Relaxed structures: P63mc AlN(10-10) on I41/amd YPO4(110)

2 cells of AlN(10-10) on 1 of YPO4(110), with [1-213] along [1-1-1]; the film is strained by −2.4% and −2.9% in the plane and +1.7% along its normal. The learned potential PET-MAD placed the film on the substrate, for up to three pairs of terminations. DFT then relaxed up to 6 Å on each side of the interface, with the rest of the substrate held and the rest of the film rigid, and the same atoms of each slab alone.

The interface (28 Al, 28 N, 32 O, 8 P and 8 Y atoms), relaxed in r2SCAN+rVV10:
104
Lattice="5.7099 0 0 -2.5345 5.1166 0 0 0 51.2" pbc="T T F"
O 4.504 1.251 6.708
O -1.315 3.855 6.697
P 4.443 2.556 7.501
Y 0.317 5.115 7.704
O 3.165 2.28 8.392
O 0.002 2.838 8.403
O 1.24 0.347 9.215
O 1.929 4.772 9.22
Y 1.588 2.558 10.031
P 5.708 0.001 10.06
O -0.208 1.264 10.909
O 3.384 3.852 10.906
O 2.641 1.261 11.627
O 0.535 3.855 11.627
P 2.855 0 12.483
Y -1.267 2.558 12.483
O 4.082 0.364 13.334
O -0.907 4.753 13.334
O 0.36 2.194 14.058
O 2.815 2.922 14.058
Y 0 0 14.909
P 1.588 2.558 14.909
O 1.806 1.297 15.76
O 1.369 3.82 15.76
O 4.661 1.297 16.484
O -1.486 3.82 16.484
Y 2.855 0 17.335
P -1.267 2.558 17.335
O 3.215 2.194 18.186
O -0.04 2.922 18.186
O 1.227 0.364 18.909
O 1.948 4.753 18.909
P 0 0 19.76
Y 1.588 2.558 19.76
O -0.219 1.26 20.617
O 3.401 3.844 20.595
O 2.631 1.247 21.352
O 0.583 3.841 21.386
Y 4.412 2.551 22.182
P 0.338 5.111 22.227
O -0.939 4.719 23.009
O 4.053 0.408 23.118
O 2.715 3.133 23.708
O 0.208 2.229 23.841
P 1.55 2.576 24.557
Y -2.33 5.087 24.705
O 1.949 1.242 25.112
O 1.225 3.747 25.546
N -1.341 4.789 27.084
Al 0.297 3.902 27.154
N 2.885 2.264 27.33
Al 4.333 1.368 27.584
Al 1.584 1.243 28.039
N 0.05 2.311 28.119
Al 3.175 3.841 28.12
N 1.565 4.807 28.179
N 2.023 0.983 29.913
N 3.654 3.564 29.941
Al 3.608 0.003 29.977
Al -0.461 2.595 29.957
Al 0.774 0.015 30.874
N 4.893 1.009 30.873
Al 2.388 2.554 30.855
N 0.801 3.549 30.901
Al 4.43 1.292 32.678
N 2.841 2.277 32.665
Al 0.308 3.85 32.678
N -1.281 4.836 32.665
Al 1.575 1.291 33.607
N -0.014 2.278 33.62
Al 3.163 3.849 33.607
N 1.574 4.836 33.62
Al 3.636 0.012 35.41
N 2.047 0.998 35.397
Al -0.486 2.571 35.41
N 3.635 3.557 35.397
Al 0.781 0.012 36.34
Al 2.369 2.57 36.34
N 4.902 0.999 36.353
N 0.78 3.557 36.353
Al 4.43 1.292 38.143
N 2.841 2.277 38.13
Al 0.308 3.85 38.143
N -1.281 4.836 38.13
Al 1.575 1.291 39.072
N -0.014 2.278 39.085
Al 3.163 3.849 39.072
N 1.574 4.836 39.085
Al 3.644 0.007 40.881
N 2.052 0.995 40.861
Al -0.478 2.566 40.881
N 3.64 3.553 40.861
Al 0.77 0.019 41.763
N 4.9 1 41.817
Al 2.358 2.577 41.763
N 0.778 3.558 41.817
N 2.86 2.265 43.59
N -1.262 4.824 43.59
Al 4.447 1.281 43.682
Al 0.324 3.839 43.682
Al 1.469 1.357 44.306
Al 3.057 3.916 44.306
N -0.009 2.273 44.529
N 1.579 4.831 44.529

The strained slab of P63mc AlN(10-10) alone (28 Al and 28 N atoms), relaxed in r2SCAN+rVV10:
56
Lattice="5.7099 0 0 -2.5345 5.1166 0 0 0 30.72" pbc="T T F"
N 2.828 2.271 6.691
N -1.294 4.829 6.691
Al 4.305 1.354 6.921
Al 0.183 3.913 6.921
Al 1.573 1.278 7.539
Al 3.161 3.836 7.539
N -0.013 2.262 7.642
N 1.575 4.821 7.642
N 2.025 0.997 9.408
N 3.613 3.556 9.408
Al 3.607 0.016 9.464
Al -0.515 2.574 9.464
Al 0.769 0.005 10.345
Al 2.357 2.563 10.345
N 4.886 0.994 10.374
N 0.764 3.552 10.374
Al 4.41 1.29 12.163
N 2.821 2.275 12.15
Al 0.288 3.848 12.163
N -1.301 4.834 12.15
Al 1.555 1.289 13.093
N -0.034 2.276 13.105
Al 3.143 3.847 13.093
N 1.554 4.834 13.105
Al 3.616 0.01 14.896
N 2.027 0.996 14.882
Al -0.506 2.569 14.896
N 3.615 3.554 14.882
Al 0.761 0.01 15.825
N 4.882 0.996 15.838
Al 2.349 2.568 15.825
N 0.76 3.555 15.838
Al 4.41 1.29 17.628
N 2.821 2.275 17.615
Al 0.288 3.848 17.628
N -1.301 4.834 17.615
Al 1.555 1.289 18.557
N -0.034 2.276 18.57
Al 3.143 3.847 18.557
N 1.554 4.834 18.57
N 2.032 0.993 20.346
N 3.62 3.551 20.346
Al 3.624 0.005 20.366
Al -0.498 2.564 20.366
Al 0.75 0.017 21.248
Al 2.337 2.575 21.248
N 4.88 0.998 21.302
N 0.758 3.556 21.302
N 2.84 2.263 23.075
N -1.282 4.822 23.075
Al 4.426 1.279 23.167
Al 0.304 3.837 23.167
Al 1.449 1.355 23.791
Al 3.037 3.914 23.791
N -0.029 2.271 24.014
N 1.559 4.829 24.014
